Relaxed structures: In0.1875Al0.6875Ga0.125P/AlP on GaP(110)

Each layer is strained to the substrate's lattice, and an alloy is one quasirandom cell.

Bulk In0.1875Al0.6875Ga0.125P, strained in its (110) plane (11 Al, 2 Ga, 3 In and 16 P atoms), relaxed in r2SCAN+rVV10:
32
Lattice="7.6863 0 0 0 10.87 0 0 0 7.9238" pbc="T T T"
P 1.92 4.149 0.894
P 2.015 9.499 0.889
Al 3.878 0.008 0.964
In 7.651 0.025 0.956
P 5.762 4.039 0.981
Al 3.874 5.446 0.958
Ga 7.651 5.448 0.96
P 5.671 9.388 0.99
P 3.94 1.257 2.97
Al 5.746 2.746 2.986
In 1.944 2.766 2.986
P 3.931 6.671 2.976
P 7.598 6.697 2.97
Ga 5.75 8.125 2.988
In 1.933 8.155 2.99
P 7.594 1.346 3.072
Al 3.876 0.01 4.982
Al 7.654 0.006 4.982
P 5.75 4.064 4.96
Al 7.649 5.45 4.98
Al 3.874 5.453 4.979
P 5.764 9.469 4.964
P 1.929 4.178 5.053
P 1.922 9.582 5.057
P 7.68 1.457 6.826
P 3.859 1.368 6.936
Al 1.942 2.758 6.918
Al 5.75 2.758 6.918
P 3.855 6.779 6.922
P 7.673 6.803 6.932
Al 1.935 8.138 6.918
Al 5.752 8.141 6.925

A superlattice of the two layers (54 Al, 4 Ga, 6 In and 64 P atoms), relaxed in r2SCAN:
128
Lattice="7.6863 0 0 0 10.87 0 0 0 31.3498" pbc="T T T"
P 1.919 4.141 0.899
P 2.015 9.494 0.889
In 7.646 0.016 0.962
P 5.762 4.022 1.003
Al 3.875 5.434 0.979
Ga 7.649 5.436 0.987
P 5.667 9.372 1.011
Al 3.879 10.869 0.988
P 3.941 1.244 2.994
Al 5.747 2.732 3.007
In 1.945 2.751 2.993
P 3.928 6.66 2.996
P 7.597 6.687 2.993
In 1.931 8.149 2.996
Ga 5.748 8.115 3.011
P 7.593 1.331 3.087
P 5.75 4.052 4.979
Al 3.871 5.44 4.999
Al 7.65 5.436 4.999
P 5.764 9.459 4.984
Al 3.875 10.867 5.002
Al 7.655 10.865 5.003
P 1.929 4.161 5.066
P 1.922 9.569 5.071
P 7.679 1.441 6.854
Al 1.941 2.743 6.935
Al 5.75 2.744 6.936
P 3.854 6.767 6.943
P 7.674 6.791 6.946
Al 1.934 8.128 6.936
Al 5.751 8.129 6.941
P 3.859 1.355 6.951
P 1.921 4.132 8.837
P 2.016 9.485 8.835
In 7.654 0.018 8.919
P 5.762 4.026 8.92
Al 3.873 5.431 8.901
Ga 7.653 5.432 8.892
P 5.672 9.378 8.927
Al 3.877 10.865 8.899
P 3.942 1.252 10.898
Al 5.748 2.74 10.928
In 1.948 2.761 10.94
P 3.93 6.646 10.926
P 7.598 6.681 10.899
In 1.934 8.139 10.939
Ga 5.748 8.107 10.919
P 7.596 1.343 11.04
Al 3.879 0.002 12.9
P 5.756 4.042 12.911
Al 3.875 5.442 12.942
Al 7.649 5.439 12.907
P 5.764 9.46 12.882
Al 7.651 0 12.952
P 1.924 4.161 13.021
P 1.923 9.583 12.996
P 3.85 1.36 14.842
P 7.68 6.804 14.843
P 7.68 1.362 14.879
Al 1.922 2.722 14.879
Al 5.765 2.724 14.866
P 3.849 6.813 14.863
Al 1.92 8.168 14.875
Al 5.766 8.167 14.857
Al 0.002 0.013 16.811
Al 3.841 0.014 16.79
P 1.923 4.08 16.811
P 5.764 4.089 16.794
Al 0.002 5.45 16.787
Al 3.841 5.451 16.795
P 1.921 9.516 16.813
P 5.765 9.524 16.793
P 0 1.37 18.741
P 3.844 1.366 18.732
Al 1.923 2.733 18.746
Al 5.764 2.735 18.733
P 0 6.801 18.73
P 3.844 6.801 18.735
Al 1.922 8.165 18.745
Al 5.765 8.167 18.731
Al 3.845 0.015 20.673
Al 7.685 0.015 20.673
P 1.922 4.088 20.678
P 5.765 4.085 20.672
Al 3.845 5.451 20.673
Al 7.685 5.451 20.673
P 1.922 9.52 20.678
P 5.765 9.517 20.672
P 0 1.371 22.604
P 3.844 1.367 22.614
Al 1.923 2.734 22.612
Al 5.764 2.735 22.612
P 0 6.801 22.615
P 3.844 6.802 22.61
Al 1.922 8.166 22.612
Al 5.765 8.167 22.613
Al 7.685 0.014 24.534
P 1.923 4.087 24.548
Al 3.845 5.453 24.549
P 1.921 9.522 24.545
Al 3.845 0.015 24.555
P 5.764 4.084 24.553
Al 7.685 5.451 24.557
P 5.766 9.519 24.553
P 0 1.361 26.465
P 3.844 1.359 26.501
Al 1.922 2.726 26.477
Al 5.765 2.728 26.489
P 0 6.805 26.499
P 3.844 6.815 26.481
Al 1.92 8.173 26.482
Al 5.767 8.175 26.499
Al 0.002 0.012 28.401
Al 3.841 0.013 28.45
P 1.928 4.09 28.4
P 5.759 4.096 28.416
Al 0.001 5.448 28.439
Al 3.842 5.45 28.405
P 1.921 9.51 28.427
P 5.765 9.518 28.451
P 7.684 1.453 30.255
Al 1.941 2.757 30.343
Al 1.936 8.128 30.347
P 3.852 1.365 30.398
Al 5.75 2.756 30.356
P 3.849 6.757 30.364
P 7.679 6.789 30.391
Al 5.749 8.129 30.371
